Relaxed crystal structures

K2AuOH (P21/m), relaxed in r2SCAN:
{"group": "P2_1/m", "cell": {"a": 6.79, "b": 4.123, "c": 8.714, "beta": 108.64}, "sites": [["K", "2e", 0.1984, 0.25, 0.3783], ["K", "2e", 0.207, 0.25, 0.967], ["Au", "2e", 0.6683, 0.25, 0.2979], ["O", "2e", 0.8116, 0.25, 0.8289], ["H", "2e", 0.6612, 0.25, 0.7886]]}

K2NbVO6 (Amm2), relaxed in r2SCAN:
{"group": "Amm2", "cell": {"a": 7.498, "b": 5.789, "c": 5.891}, "sites": [["K", "4c", 0.257, 0, 0], ["Nb", "2a", 0, 0, 0.4896], ["V", "2b", 0.5, 0, 0.4593], ["O", "4c", 0.2614, 0, 0.5422], ["O", "4d", 0, 0.2414, 0.2822], ["O", "4e", 0.5, 0.2254, 0.2851]]}

KVO3 (Amm2), relaxed in r2SCAN:
{"group": "Amm2", "cell": {"a": 3.302, "b": 6.456, "c": 6.558}, "sites": [["K", "2a", 0, 0, 0], ["V", "2b", 0.5, 0, 0.467], ["O", "2a", 0, 0, 0.5855], ["O", "4e", 0.5, 0.202, 0.3139]]}

K2MoO3(TeO3) (R3m), relaxed in r2SCAN:
{"group": "R3m", "cell": {"a": 5.833, "c": 15.804}, "sites": [["K", "3a", 0, 0, 0.248], ["K", "3a", 0, 0, 0.7508], ["Te", "3a", 0, 0, 0.0131], ["Mo", "3a", 0, 0, 0.4941], ["O", "9b", 0.1672, 0.3344, 0.0676], ["O", "9b", 0.8209, 0.6418, 0.8777]]}

K2NbVO6 (Imm2), relaxed in r2SCAN:
{"group": "Imm2", "cell": {"a": 7.519, "b": 5.776, "c": 5.874}, "sites": [["K", "4c", 0.2489, 0, 0], ["Nb", "2a", 0, 0, 0.4793], ["V", "2b", 0.5, 0, 0.4673], ["O", "4c", 0.2616, 0, 0.5405], ["O", "4d", 0, 0.2392, 0.2809], ["O", "4d", 0.5, 0.2286, 0.2862]]}

K2NbVO6 (Pm), relaxed in r2SCAN:
{"group": "Pm", "cell": {"a": 5.562, "b": 5.534, "c": 4.057, "beta": 89.31}, "sites": [["K", "1a", 0.505, 0, 0.53], ["K", "1b", 0.0059, 0.5, 0.5314], ["Nb", "1a", 0.0243, 0, 0.0362], ["V", "1b", 0.5269, 0.5, 0.0742], ["O", "1a", 0.9878, 0, 0.506], ["O", "1b", 0.4957, 0.5, 0.48], ["O", "2c", 0.2413, 0.2543, 1.0093], ["O", "2c", 0.7252, 0.2608, 1.0105]]}

K2NbVO6 (Cm), relaxed in r2SCAN:
{"group": "Cm", "cell": {"a": 9.225, "b": 7.241, "c": 4.046, "beta": 89.14}, "sites": [["K", "4b", 0.255, 0.2291, 0.53], ["Nb", "2a", -0.0143, 0, 0.0368], ["V", "2a", 0.5406, 0, 0.0797], ["O", "2a", 0.96, 0, 0.5068], ["O", "2a", 0.5236, 0, 0.4857], ["O", "2a", 0.1772, 0, 0.0224], ["O", "2a", 0.7233, 0, 0.0156], ["O", "4b", 0.9638, 0.2764, 0.997]]}

K2TiMoO6 (R3m), relaxed in r2SCAN:
{"group": "R3m", "cell": {"a": 5.578, "c": 13.771}, "sites": [["K", "3a", 0, 0, 0.257], ["K", "3a", 0, 0, 0.7553], ["Ti", "3a", 0, 0, 0.0194], ["Mo", "3a", 0, 0, 0.5121], ["O", "9b", 0.1667, 0.3334, 0.0821], ["O", "9b", 0.8282, 0.6564, 0.9116]]}

K2TiMoO6 (P4mm), relaxed in r2SCAN:
{"group": "P4mm", "cell": {"a": 5.454, "c": 4.27}, "sites": [["K", "2c", 0.5, 0, 0], ["Ti", "1a", 0, 0, 0.48], ["Mo", "1b", 0.5, 0.5, 0.4721], ["O", "1a", 0, 0, 0.0781], ["O", "1b", 0.5, 0.5, 0.0607], ["O", "4d", 0.2572, 0.2572, 0.5398]]}

K2TiWO6 (R3m), relaxed in r2SCAN:
{"group": "R3m", "cell": {"a": 5.562, "c": 13.707}, "sites": [["K", "3a", 0, 0, 0.256], ["K", "3a", 0, 0, 0.7549], ["Ti", "3a", 0, 0, 0.0166], ["W", "3a", 0, 0, 0.5102], ["O", "9b", 0.1673, 0.3346, 0.0829], ["O", "9b", 0.8291, 0.6582, 0.9129]]}
